Relaxed structures: Fm-3m KBr(110) on P63/mmc BaAgSb(10-12)

2 cells of KBr(110) on 1 of BaAgSb(10-12), with [1-10] along [1-210]; the film is strained by +4.7% and −4.8% in the plane and −0.5% along its normal. The learned potential PET-MAD placed the film on the substrate, for up to three pairs of terminations. DFT then relaxed up to 6 Å on each side of the interface, with the rest of the substrate held and the rest of the film rigid, and the same atoms of each slab alone.

The interface (16 Ag, 16 Ba, 16 Br, 16 K and 16 Sb atoms), relaxed in r2SCAN+rVV10:
80
Lattice="4.8441 0 0 0 12.4575 0 0 0 56" pbc="T T F"
Sb 0.006 7.747 7.45
Ag 2.424 1.588 7.699
Ba 2.424 5.281 7.757
Ba 0.002 11.232 7.938
Sb 0.002 2.489 8.283
Ag 2.429 8.707 8.405
Ag 0.003 4.399 10.38
Sb 2.424 10.691 10.416
Ba 2.421 1.774 11.031
Ba 0.001 7.975 10.953
Sb 2.423 5.298 11.467
Ag 0.004 11.579 11.492
Sb 0 0.974 13.549
Ag 2.422 7.203 13.549
Ba 0 4.559 14.065
Ba 2.422 10.788 14.065
Ag 2.422 1.916 14.582
Sb 0 8.144 14.582
Sb 2.422 3.799 16.649
Ag 0 10.028 16.649
Ba 0 1.156 17.166
Ba 2.422 7.385 17.166
Ag 0 4.741 17.683
Sb 2.422 10.97 17.683
Ag 2.422 0.396 19.75
Sb 0 6.625 19.75
Ba 2.422 3.981 20.267
Ba 0 10.21 20.267
Sb 0 1.338 20.784
Ag 2.422 7.566 20.784
Ag 0 3.221 22.851
Sb 2.422 9.45 22.851
Ba 2.422 0.578 23.368
Ba 0 6.807 23.368
Sb 2.422 4.163 23.885
Ag 0 10.392 23.885
Ag 2.419 5.997 26.004
Sb 4.842 12.287 25.971
Ba 4.842 3.342 26.343
Ba 2.419 9.591 26.494
Ag 2.419 0.759 27.074
Sb 4.84 6.837 27.078
Ag 4.838 8.893 29.014
Sb 2.418 2.636 29.25
Ag 4.84 3.702 29.52
Ba 2.416 6.373 29.685
Ba 4.839 12.367 29.667
Sb 2.415 9.871 29.977
Br 4.835 6.115 32.151
K 4.827 9.32 32.598
K 4.813 3.01 32.688
Br 4.82 12.434 32.891
K 2.389 6.176 34.778
Br 2.394 3.087 34.87
Br 2.4 9.238 34.906
K 2.396 12.372 34.924
K 4.817 3.045 37.127
Br 4.817 6.159 37.127
K 4.817 9.274 37.127
Br 4.817 12.388 37.127
Br 2.395 3.045 39.428
K 2.395 6.159 39.428
Br 2.395 9.274 39.428
K 2.395 12.388 39.428
K 4.817 3.045 41.73
Br 4.817 6.159 41.73
K 4.817 9.274 41.73
Br 4.817 12.388 41.73
Br 2.395 3.045 44.032
K 2.395 6.159 44.032
Br 2.395 9.274 44.032
K 2.395 12.388 44.032
K 4.823 3.046 46.342
Br 4.814 6.164 46.315
K 4.823 9.274 46.342
Br 4.814 12.393 46.315
Br 2.406 3.044 48.521
K 2.39 6.156 48.467
Br 2.406 9.273 48.521
K 2.39 12.384 48.467

The strained slab of Fm-3m KBr(110) alone (16 Br and 16 K atoms), relaxed in r2SCAN+rVV10:
32
Lattice="4.8441 0 0 0 12.4575 0 0 0 30.24" pbc="T T F"
K 4.804 3.049 7.248
Br 4.806 6.162 7.166
K 4.803 9.273 7.247
Br 4.812 12.391 7.165
Br 2.382 3.052 9.412
K 2.381 6.168 9.355
Br 2.382 9.284 9.408
K 2.386 12.396 9.365
K 4.806 3.055 11.681
Br 4.806 6.169 11.681
K 4.806 9.283 11.681
Br 4.806 12.398 11.681
Br 2.384 3.055 13.983
K 2.384 6.169 13.983
Br 2.384 9.283 13.983
K 2.384 12.398 13.983
K 4.806 3.055 16.285
Br 4.806 6.169 16.285
K 4.806 9.283 16.285
Br 4.806 12.398 16.285
Br 2.384 3.055 18.587
K 2.384 6.169 18.587
Br 2.384 9.283 18.587
K 2.384 12.398 18.587
K 4.812 3.055 20.897
Br 4.803 6.174 20.869
K 4.812 9.284 20.897
Br 4.803 12.402 20.869
K 2.379 6.165 23.022
K 2.379 12.394 23.022
Br 2.394 3.054 23.075
Br 2.394 9.283 23.075
